Relaxed surfaces of Pr4Ru3Rh12Hg9B8 (C2/m)

Miller indices refer to the conventional cell with roughly a = 9.8 Å, b = 5.6 Å, c = 22.4 Å, beta = 100.1°. A slab's termination, or an adsorbate's site, needn't be the most stable one. Unless it was free, the lattice is the bulk crystal's, which may come from another functional.

A (001) slab (16 B, 18 Hg, 8 Pr, 24 Rh and 6 Ru atoms), relaxed in r2SCAN with the first 54 atoms held:
72
Lattice="5.6078 0 0 0 9.769 0 0 0 37.5907" pbc="T T F"
Rh 2.804 0.872 13.228
Rh 1.399 3.314 13.197
Rh 4.209 3.314 13.197
Rh 0 5.757 13.228
Rh 1.405 8.198 13.197
Rh 4.203 8.198 13.197
Pr 0 0.874 14.073
Pr 2.804 5.759 14.073
B 2.804 2.497 14.503
B 0 4.127 14.502
B 0 7.382 14.503
B 2.804 9.011 14.502
Rh 2.804 0.869 16.04
Rh 1.403 3.312 16.028
Rh 4.205 3.312 16.028
Rh 0 5.753 16.04
Rh 1.401 8.196 16.028
Rh 4.207 8.196 16.028
Pr 0 0.869 17.403
Pr 2.804 5.754 17.403
B 2.804 2.492 17.521
B 0 4.133 17.52
B 0 7.377 17.521
B 2.804 9.017 17.52
Ru 2.804 0.871 18.974
Ru 1.402 3.313 18.974
Ru 4.206 3.313 18.974
Ru 0 5.755 18.974
Ru 1.402 8.198 18.974
Ru 4.206 8.198 18.974
B 2.804 2.493 20.429
B 0 4.134 20.428
B 0 7.378 20.429
B 2.804 9.018 20.428
Pr 0 0.872 20.546
Pr 2.804 5.757 20.546
Rh 2.804 0.873 21.909
Rh 1.401 3.314 21.921
Rh 4.207 3.314 21.921
Rh 0 5.757 21.909
Rh 1.403 8.199 21.921
Rh 4.205 8.199 21.921
B 2.804 2.499 23.447
B 0 4.129 23.446
B 0 7.384 23.447
B 2.804 9.013 23.446
Pr 0 0.867 23.876
Pr 2.804 5.752 23.876
Rh 2.804 0.869 24.721
Rh 0 5.754 24.721
Rh 1.405 3.312 24.752
Rh 4.203 3.312 24.752
Rh 1.399 8.197 24.752
Rh 4.209 8.197 24.752
Hg 0 0.084 7.791
Hg 0 6.632 7.757
Hg 2.804 4.974 7.935
Hg 0 3.159 8.04
Hg 2.804 8.494 8.183
Hg 2.804 0.833 10.504
Hg 0 5.817 10.57
Hg 0 2.428 10.925
Hg 2.804 4.151 10.892
Hg 2.804 7.277 10.942
Hg 0 9.101 10.912
Hg 0 2.362 26.997
Hg 2.804 4.281 27.023
Hg 2.804 7.361 27.069
Hg 0 9.117 27.06
Hg 2.804 0.839 27.44
Hg 0 5.978 27.409
Hg 0 3.877 29.517

A (001) slab (16 B, 18 Hg, 8 Pr, 24 Rh and 6 Ru atoms), relaxed in r2SCAN:
72
Lattice="5.6321 0 0 0.0485 9.7269 0 0 0 37.5907" pbc="T T F"
Hg 0.526 0.201 7.378
Hg 1.358 2.961 8.336
Hg 3.394 9.513 8.329
Hg 2.144 7.608 10.334
Hg 4.757 2.897 10.36
Hg 2.161 4.531 10.722
Hg 4.879 6.067 10.736
Hg 2.013 1.135 10.829
Hg 5.105 9.355 10.763
Rh 3.577 0.426 13.037
Rh 2.175 2.868 13.023
Rh 0.773 5.291 13.01
Rh 2.195 7.737 13.046
Rh 5.005 7.733 13.023
Rh 4.999 2.854 13.053
Pr 0.755 0.428 13.939
Pr 3.587 5.294 13.915
B 3.574 2.054 14.331
B 0.78 3.683 14.323
B 0.782 6.914 14.319
B 3.612 8.535 14.332
Rh 0.778 5.297 15.84
Rh 5.015 7.726 15.849
Rh 3.568 0.431 15.861
Rh 2.173 2.862 15.852
Rh 4.991 2.863 15.857
Rh 2.196 7.727 15.858
Pr 0.751 0.43 17.237
Pr 3.594 5.296 17.224
B 3.584 2.057 17.344
B 0.767 3.674 17.341
B 0.791 6.919 17.342
B 3.607 8.536 17.344
Ru 3.571 0.433 18.802
Ru 2.175 2.865 18.795
Ru 4.991 2.865 18.795
Ru 0.78 5.297 18.789
Ru 2.2 7.729 18.795
Ru 5.016 7.729 18.795
B 3.584 2.057 20.249
B 0.767 3.673 20.247
B 0.792 6.922 20.247
B 3.608 8.538 20.249
Pr 0.757 0.435 20.366
Pr 3.599 5.301 20.353
Rh 2.178 2.868 21.739
Rh 4.992 2.868 21.734
Rh 0.783 5.299 21.73
Rh 2.203 7.73 21.733
Rh 5.016 7.731 21.742
Rh 3.573 0.434 21.751
B 3.571 2.048 23.268
B 0.777 3.677 23.259
B 0.787 6.922 23.258
B 3.617 8.544 23.272
Pr 0.763 0.436 23.675
Pr 3.596 5.303 23.651
Rh 4.984 2.876 24.538
Rh 2.204 7.721 24.545
Rh 3.578 0.44 24.581
Rh 2.176 2.863 24.568
Rh 0.773 5.304 24.554
Rh 5.026 7.725 24.568
Hg 2.338 4.595 26.761
Hg 4.926 6.103 26.828
Hg 2.19 1.2 26.869
Hg 5.153 9.391 26.855
Hg 5.226 2.834 27.231
Hg 2.255 7.849 27.257
Hg 2.992 2.77 29.255
Hg 1.005 5.945 29.262
Hg 3.825 5.53 30.213

A (111) slab (24 B, 27 Hg, 12 Pr, 36 Rh and 9 Ru atoms), relaxed in r2SCAN with the first 40 atoms held:
108
Lattice="5.6321 0 0 -0.6891 23.0745 0 0 0 29.3656" pbc="T T F"
B 1.461 1.136 12.299
Hg 2.346 10.701 12.423
Ru 0.779 19.459 12.516
Hg -0.097 5.142 12.61
B 0.787 14.707 12.734
Pr 3.597 20.959 12.985
Rh 2.201 13.249 13.13
Rh 5.018 13.22 13.118
Hg 5.365 7.849 13.351
Rh 0.78 22.272 13.394
B 0.792 17.588 13.635
Pr 4.282 1.064 13.972
Rh 2.198 15.934 13.965
Rh 5.014 15.923 13.962
Hg 2.748 4.406 14.091
Hg 5.148 10.581 14.071
Rh 1.469 1.901 14.232
B 3.61 14.226 14.282
B 0.793 20.364 14.5
Hg 2.544 7.199 14.838
Ru 2.2 18.736 14.838
Ru 5.016 18.736 14.838
B 3.606 17.108 15.177
B 1.478 0.171 15.395
Rh 3.619 12.496 15.445
Hg -0.059 3.816 15.606
Hg 2.34 9.991 15.585
Pr 0.807 13.333 15.704
Rh -0.615 21.549 15.714
Rh 2.201 21.538 15.712
B 3.607 19.884 16.042
Hg 5.355 6.548 16.326
Rh 3.619 15.2 16.282
Rh 2.887 1.148 16.546
Rh 0.07 1.177 16.558
Pr 0.802 16.513 16.692
B 3.612 22.765 16.942
Hg 5.186 9.255 17.067
Ru 3.62 18.013 17.16
Hg 2.743 3.696 17.253
Hg 3.672 12.623 7.611
Ru 3.602 20.925 8.027
Hg 2.547 6.966 8.242
Rh 2.177 14.858 8.392
Rh 5.065 14.859 8.394
B 3.622 16.209 8.437
Pr 0.784 21.767 8.442
Hg 0.867 12.34 8.496
Rh 4.272 0.563 8.813
Hg 2.703 9.993 8.855
Hg -0.148 5.603 9.044
B 3.609 19.089 9.083
Rh 2.213 17.493 9.32
Rh 5.019 17.481 9.321
Pr 1.409 2.334 9.4
Rh 4.213 3.221 9.48
B 0.808 15.769 9.62
B 3.607 21.82 9.832
Hg 5.34 8.527 9.958
Ru 5.02 20.139 10.248
Ru 2.196 20.147 10.254
B 0.8 18.57 10.574
B 4.27 1.583 10.68
Rh 0.738 13.978 10.777
Hg 2.79 5.223 10.879
Hg 5.143 11.353 11.005
Pr 3.554 14.692 10.96
Rh -0.612 22.968 11.079
Rh 2.175 22.978 11.087
B 0.783 21.325 11.432
Rh 0.79 16.643 11.639
Hg 2.466 7.966 11.66
Rh 0.038 2.593 11.868
Rh 2.867 2.607 11.886
Pr 3.604 17.921 12.052
B 3.619 13.254 17.373
Pr 0.798 19.576 17.54
Rh 2.218 11.777 17.798
Rh 5.039 11.807 17.814
Rh 3.611 20.828 18.022
Hg 2.582 6.4 18.067
B 3.628 16.129 18.228
Rh 2.236 14.504 18.58
Rh 5.015 14.512 18.585
Pr 0.836 22.758 18.694
Hg 2.41 9.114 18.833
Rh 4.333 0.442 18.875
Hg 5.457 2.967 18.863
B 0.818 12.788 19.018
B 3.624 18.892 19.147
Ru 2.182 17.282 19.456
Ru 5.071 17.291 19.452
Hg -0.128 5.862 19.688
B 0.808 15.609 19.826
B 3.646 21.787 20.013
Rh 0.851 11.034 20.078
Pr 3.654 11.997 20.284
B 0.812 18.567 20.301
Rh 2.218 20.022 20.318
Rh 5.032 20.032 20.309
Hg 2.973 4.197 20.48
Hg 5.169 8.696 20.507
Rh 0.819 13.802 20.805
Pr 3.643 15.619 21.12
Rh -0.604 22.635 21.243
B 0.817 21.299 21.291
Rh 2.275 22.607 21.269
Hg 1.501 1.9 21.406

A (22-1) slab (40 B, 45 Hg, 20 Pr, 60 Rh and 15 Ru atoms), relaxed in r2SCAN with the first 66 atoms held:
180
Lattice="5.6321 0 0 1.5104 44.0699 0 0 0 27.5722" pbc="T T F"
Rh 2.842 3.03 11.544
Rh 5.658 3.042 11.543
Rh 6.412 25.077 11.544
Ru 0.024 0.096 11.601
Ru 2.84 0.096 11.601
Pr 3.594 20.56 11.631
Ru 0.779 22.131 11.601
Pr 3.597 23.702 11.571
Rh 0.779 16.354 11.718
Pr 3.598 17.23 11.699
Rh 0.779 19.185 11.657
Rh 1.537 38.389 11.712
Rh 4.352 38.42 11.715
Rh 1.533 41.22 11.659
Rh 4.349 41.231 11.658
Hg 4.497 35.78 11.85
Hg 4.666 32.977 12.002
Hg 4.884 30.158 12.182
B 4.252 4.583 12.323
B 4.247 1.565 12.38
B 5.757 42.728 12.436
B 5.761 39.711 12.498
Hg 5.132 14.022 12.643
Hg 5.336 11.137 12.816
Hg 5.54 8.252 12.99
B 6.421 26.633 13.134
B 6.425 23.616 13.196
B 0.787 17.691 13.31
B 0.792 20.709 13.253
Hg 1.667 36.186 13.45
Hg 1.884 33.367 13.631
Hg 2.054 30.565 13.783
Pr 1.441 5.044 13.934
Rh 4.261 5.92 13.915
Rh 2.198 27.924 13.918
Rh 5.013 27.955 13.921
Ru 4.26 0.144 14.032
Pr 1.446 1.715 14.002
Rh 4.261 3.089 13.976
Ru 2.2 22.178 14.032
Ru 5.016 22.178 14.032
Rh 2.201 25.113 13.975
Rh 5.017 25.124 13.974
Rh 2.201 16.433 14.146
Rh 5.018 16.402 14.144
Rh 2.198 19.244 14.089
Rh 5.014 19.233 14.09
Rh 5.77 38.437 14.149
Pr 2.958 39.313 14.13
Rh 5.77 41.268 14.089
Pr 2.953 42.642 14.062
Hg 2.346 13.792 14.281
Hg 2.515 10.99 14.433
Hg 2.733 8.171 14.614
B 3.607 23.648 14.811
B 3.612 26.666 14.755
B 3.61 17.724 14.93
B 3.606 20.741 14.868
Hg 4.491 36.105 15.074
Hg 4.695 33.22 15.248
Hg 4.899 30.335 15.422
B 4.274 1.629 15.628
B 4.27 4.646 15.566
B 5.779 39.774 15.741
B 5.784 42.792 15.684
Hg 5.148 14.199 15.882
Hg 2.938 11.038 7.815
Hg 2.598 8.046 7.929
Hg 3.5 14.088 8.268
Hg 4.219 36.035 8.435
B 3.635 26.459 8.58
Hg 4.334 33.072 8.629
Hg 0.646 13.913 8.691
Hg 3.762 30.144 8.686
B 3.572 17.653 8.828
B 3.594 20.621 8.813
B 3.608 23.507 8.756
Rh 1.403 5.822 9.039
Rh 5.078 27.746 8.964
Rh 2.204 27.765 8.98
Pr 4.198 5.196 9.137
Rh 2.211 24.976 9.123
Rh 5.017 24.961 9.129
Ru 1.43 0.048 9.191
Rh 1.441 3.059 9.17
Rh 2.157 16.334 9.24
Rh 5.007 16.364 9.187
Rh 2.182 19.165 9.246
Ru 2.185 22.072 9.159
Ru 5.02 22.069 9.179
Rh 4.991 19.172 9.26
Rh 2.924 38.328 9.283
Pr 5.733 38.946 9.333
Rh 2.944 41.1 9.284
Pr 4.252 1.671 9.387
Hg 5.655 11.108 9.398
Pr 5.758 42.49 9.448
Hg 5.56 8.191 9.671
Hg 6.629 30.187 9.742
B 6.431 23.542 9.942
B 6.452 26.538 9.878
B 0.762 17.613 10.032
B 0.78 20.643 10.005
Hg 1.567 33.031 10.132
Hg 1.606 35.954 10.185
B 1.438 1.528 10.614
B 1.419 4.54 10.651
B 2.946 42.693 10.67
B 2.936 39.69 10.829
Hg 2.716 11.311 11.122
Hg 2.377 14.138 11.205
Hg 2.726 8.5 11.311
Rh 2.825 5.85 11.487
Rh 5.65 5.883 11.482
Pr 3.561 27.071 11.45
Rh 6.376 27.897 11.47
Hg 5.603 11.433 16.221
Rh 5.684 5.965 16.344
Hg 5.573 8.619 16.266
Rh 2.862 3.161 16.366
Rh 5.68 3.153 16.364
Rh 2.864 5.989 16.352
Pr 0.783 20.658 16.425
Ru 3.616 22.232 16.446
Pr 6.415 23.819 16.365
Rh 3.597 25.184 16.376
Pr 6.443 27.214 16.414
Rh 3.631 28.012 16.357
Ru 0.058 0.185 16.456
Ru 2.849 0.19 16.459
Rh 3.595 19.28 16.489
Rh 1.555 41.281 16.471
Rh 4.371 41.283 16.491
Rh 3.641 16.454 16.587
Pr 0.82 17.293 16.61
Rh 1.586 38.447 16.552
Rh 4.392 38.449 16.555
Hg 1.575 35.771 16.856
Hg 1.885 32.863 17.037
B 1.464 4.685 17.217
B 1.452 1.669 17.397
B 2.973 39.799 17.38
B 2.959 42.825 17.437
Hg 2.829 8.417 17.887
Hg 2.905 11.331 17.925
B 3.556 23.715 18.046
B 3.549 26.713 17.999
Hg 3.428 30.366 18.037
B 3.555 20.81 18.104
B 3.541 17.81 18.173
Hg 3.377 14.172 18.314
Hg 4.764 33.177 18.534
Hg 4.287 36.119 18.492
Pr 4.275 1.864 18.583
Rh 1.455 3.269 18.75
Pr 4.308 5.429 18.726
Pr 5.77 42.652 18.662
Rh 1.482 6.045 18.77
Ru 2.157 22.277 18.842
Rh 2.145 25.179 18.794
Rh 4.969 25.167 18.799
Ru 1.451 0.231 18.865
Rh 2.143 19.378 18.906
Rh 4.968 19.383 18.908
Ru 4.955 22.278 18.884
Rh 2.169 27.967 18.856
Rh 4.924 27.95 18.878
Hg 6.27 30.363 18.882
Pr 5.897 39.104 18.868
Rh 2.926 41.304 18.865
Rh 3.08 38.598 19.005
Rh 2.16 16.592 19.082
Rh 4.919 16.606 19.095
B 6.37 23.727 19.207
B 0.736 20.844 19.257
B 6.364 26.677 19.302
Hg 0.615 14.219 19.421
B 0.726 17.895 19.477
Hg 5.748 11.283 19.551
Hg 5.873 8.318 19.707

A (20-1) slab (24 B, 27 Hg, 12 Pr, 36 Rh and 9 Ru atoms), relaxed in r2SCAN with the first 46 atoms held:
108
Lattice="5.6078 0 0 2.8039 22.0479 0 0 0 30.1191" pbc="T T F"
Hg 5.608 13.479 12.275
Rh 5.608 16.113 12.546
Pr 2.804 16.958 12.578
Rh 5.608 18.922 12.661
Pr 2.804 20.285 12.714
Pr 5.608 1.377 12.835
Ru 5.608 21.855 12.775
Rh 2.804 2.74 12.889
Pr 5.608 4.704 12.972
Rh 2.804 5.549 13.003
Hg 2.804 8.183 13.274
Hg 2.804 10.978 13.58
Hg 2.804 13.788 13.942
B 5.608 17.322 14.225
B 5.608 20.338 14.339
B 2.804 1.196 14.452
B 2.804 4.211 14.577
Hg 5.608 7.858 14.866
Rh 4.209 15.986 14.986
Rh 7.007 15.986 14.986
Rh 4.205 18.814 15.1
Rh 7.011 18.814 15.1
Hg 5.608 10.735 15.215
Ru 4.206 21.759 15.215
Ru 7.01 21.759 15.215
Rh 1.403 2.655 15.33
Rh 4.205 2.655 15.33
Rh 1.399 5.484 15.444
Rh 4.209 5.484 15.444
Hg 5.608 13.611 15.564
B 2.804 17.258 15.854
B 2.804 20.273 15.978
B 5.608 1.131 16.092
B 5.608 4.147 16.205
Hg 2.804 7.681 16.488
Hg 2.804 10.491 16.85
Hg 2.804 13.286 17.156
Rh 2.804 15.92 17.427
Pr 5.608 16.765 17.458
Rh 2.804 18.729 17.541
Pr 5.608 20.092 17.595
Pr 2.804 1.184 17.716
Ru 2.804 21.662 17.655
Rh 5.608 2.547 17.769
Pr 2.804 4.511 17.852
Rh 5.608 5.356 17.884
Ru 2.803 22.035 7.936
Rh 5.607 5.569 8.021
Rh 2.803 19.078 7.963
Rh 5.608 2.91 8.107
Hg 5.608 8.242 8.141
Pr 5.607 20.092 8.122
Pr 2.804 1.506 8.243
Pr 2.803 5.161 8.156
Hg 5.603 11.101 8.651
Hg 5.603 14.021 9.06
B 2.803 17.567 9.386
B 2.804 20.557 9.365
B 5.608 1.367 9.476
B 5.608 4.374 9.665
Hg 2.804 8.142 10.009
Rh 4.219 16.295 9.987
Rh 6.996 16.295 9.988
Hg 2.8 11.03 10.257
Hg 2.8 13.919 10.291
Rh 4.196 19.018 10.325
Rh 7.019 19.019 10.324
Ru 4.199 21.946 10.346
Ru 7.017 21.946 10.346
Rh 1.407 2.867 10.487
Rh 4.2 2.867 10.487
Rh 1.402 5.69 10.535
Rh 4.206 5.69 10.535
B 5.607 17.456 10.959
B 5.608 20.489 11.127
B 2.804 1.311 11.23
B 2.804 4.348 11.311
Hg 5.609 7.896 11.543
Hg 5.604 10.684 11.985
Hg 5.608 8.002 18.104
Hg 5.61 10.8 18.469
Hg 5.608 13.62 18.778
B 2.804 17.092 19.109
B 2.804 20.125 19.218
B 5.608 0.989 19.329
B 5.609 4.001 19.466
Rh 4.199 15.791 19.918
Rh 7.017 15.791 19.918
Rh 4.22 18.633 19.965
Rh 6.996 18.633 19.965
Hg 2.805 7.569 20.136
Ru 4.188 21.533 20.113
Ru 7.027 21.533 20.112
Rh 1.404 2.393 20.185
Rh 4.205 2.392 20.185
Hg 2.809 10.5 20.218
Rh 1.375 5.181 20.397
Rh 4.236 5.181 20.398
B 5.608 20.1 20.443
B 2.804 0.927 20.515
Hg 2.809 13.418 20.549
B 5.607 17.094 20.732
B 2.805 3.888 20.754
Hg 5.609 7.494 21.279
Hg 5.616 10.352 21.805
Hg 5.62 13.258 21.962
Pr 2.804 17.113 22.077
Rh 5.608 15.961 22.345
